Relaxed point defects in Dy5Pb3N (P63/mcm)

Each is one defect in a periodic cell, named by the atoms that it adds and removes. Nearby atoms may have rearranged, and its site needn't be the most stable one. Unless it was free, the lattice is the bulk crystal's, which may come from another functional.

One Dy vacancy (Dy29N6Pb18), relaxed in r2SCAN:
53
Lattice="8.937 0 -6.4885 -4.4685 7.7397 -6.4885 4.4685 7.7397 6.4885" pbc="T T T"
N 4.505 7.761 -9.733
Pb 7.107 12.39 -8.206
Dy 5.424 6.079 -8.085
Pb -0.875 7.712 -8.095
Dy 2.577 7.737 -8.118
Dy 5.424 9.368 -8.103
Pb 7.072 3.141 -7.977
N 4.48 7.733 -6.489
Dy 0.105 10.259 -6.489
Dy 0 5.16 -6.393
Pb 6.256 4.554 -5
Pb 9.753 7.784 -5
Dy 7.977 1.658 -4.892
Dy 3.536 6.098 -4.874
Dy 6.384 7.742 -4.892
Dy -2.581 7.753 -4.874
Dy 3.525 9.379 -4.859
Pb 6.241 10.865 -4.882
Pb 1.821 12.381 -4.882
Dy 7.989 13.843 -4.859
Pb 1.76 3.13 -4.771
Pb 0.878 7.699 -4.771
Dy 8.937 5.16 -3.559
Dy 4.469 2.545 -3.244
N 4.469 7.697 -3.244
Dy 0.031 10.337 -3.244
Dy 8.907 10.337 -3.244
Dy 4.469 12.9 -3.244
Dy 0 5.16 -2.93
Pb 7.177 3.13 -1.717
Pb 8.059 7.699 -1.717
Dy 0.96 1.658 -1.597
Dy 5.401 6.098 -1.615
Dy 2.553 7.742 -1.597
Dy 11.518 7.753 -1.615
Dy 5.412 9.379 -1.629
Pb 2.696 10.865 -1.606
Pb 7.117 12.381 -1.606
Dy 0.948 13.843 -1.629
Pb 2.681 4.554 -1.488
Pb -0.816 7.784 -1.488
Dy 8.937 5.16 -0.095
N 0 0.014 0
N 4.457 7.733 0
Dy 8.832 10.259 0
Dy 0 10.441 0
Pb 1.865 3.141 1.488
Dy 3.513 6.079 1.597
Dy 6.36 7.737 1.629
Pb 9.812 7.712 1.606
Dy 3.513 9.368 1.615
Pb 1.83 12.39 1.717
N 4.432 7.761 3.244

One N vacancy (Dy30N5Pb18), relaxed in r2SCAN:
53
Lattice="8.937 0 -6.4885 -4.4685 7.7397 -6.4885 4.4685 7.7397 6.4885" pbc="T T T"
N 4.469 7.74 -9.721
Pb 7.158 3.081 -8.14
Pb -0.91 7.74 -8.14
Pb 7.158 12.398 -8.14
Dy 5.425 6.082 -8.025
Dy 2.555 7.74 -8.025
Dy 5.425 9.397 -8.025
Dy 4.508 2.557 -6.489
Dy -0.04 5.183 -6.489
N 4.469 7.74 -6.469
Pb 1.795 3.11 -4.902
Pb 6.258 4.641 -4.864
Pb 0.89 7.74 -4.864
Pb 9.815 7.74 -4.902
Pb 6.258 10.839 -4.864
Pb 1.795 12.37 -4.902
Dy 3.517 6.091 -4.846
Dy 6.372 7.74 -4.846
Dy 3.517 9.388 -4.846
Dy 7.946 1.716 -4.632
Dy -2.487 7.74 -4.632
Dy 7.946 13.764 -4.632
Dy 4.469 2.587 -3.244
Dy 0.006 5.163 -3.244
Dy 8.931 5.163 -3.244
N 4.469 7.74 -3.244
Dy 0.006 10.316 -3.244
Dy 8.931 10.316 -3.244
Dy 4.469 12.892 -3.244
Dy 0.991 1.716 -1.856
Dy 11.424 7.74 -1.856
Dy 0.991 13.764 -1.856
Pb 7.142 3.11 -1.587
Pb 2.679 4.641 -1.624
Dy 5.42 6.091 -1.643
Pb -0.878 7.74 -1.587
Dy 2.565 7.74 -1.643
Pb 8.047 7.74 -1.624
Dy 5.42 9.388 -1.643
Pb 2.679 10.839 -1.624
Pb 7.142 12.37 -1.587
Dy 4.429 2.557 0
Dy 0 5.114 0
Dy 8.977 5.183 0
N 4.469 7.74 -0.02
Dy 0 10.366 0
Dy 3.512 6.082 1.536
Dy 6.382 7.74 1.536
Dy 3.512 9.397 1.536
Pb 1.779 3.081 1.652
Pb 9.847 7.74 1.652
Pb 1.779 12.398 1.652
N 4.469 7.74 3.232
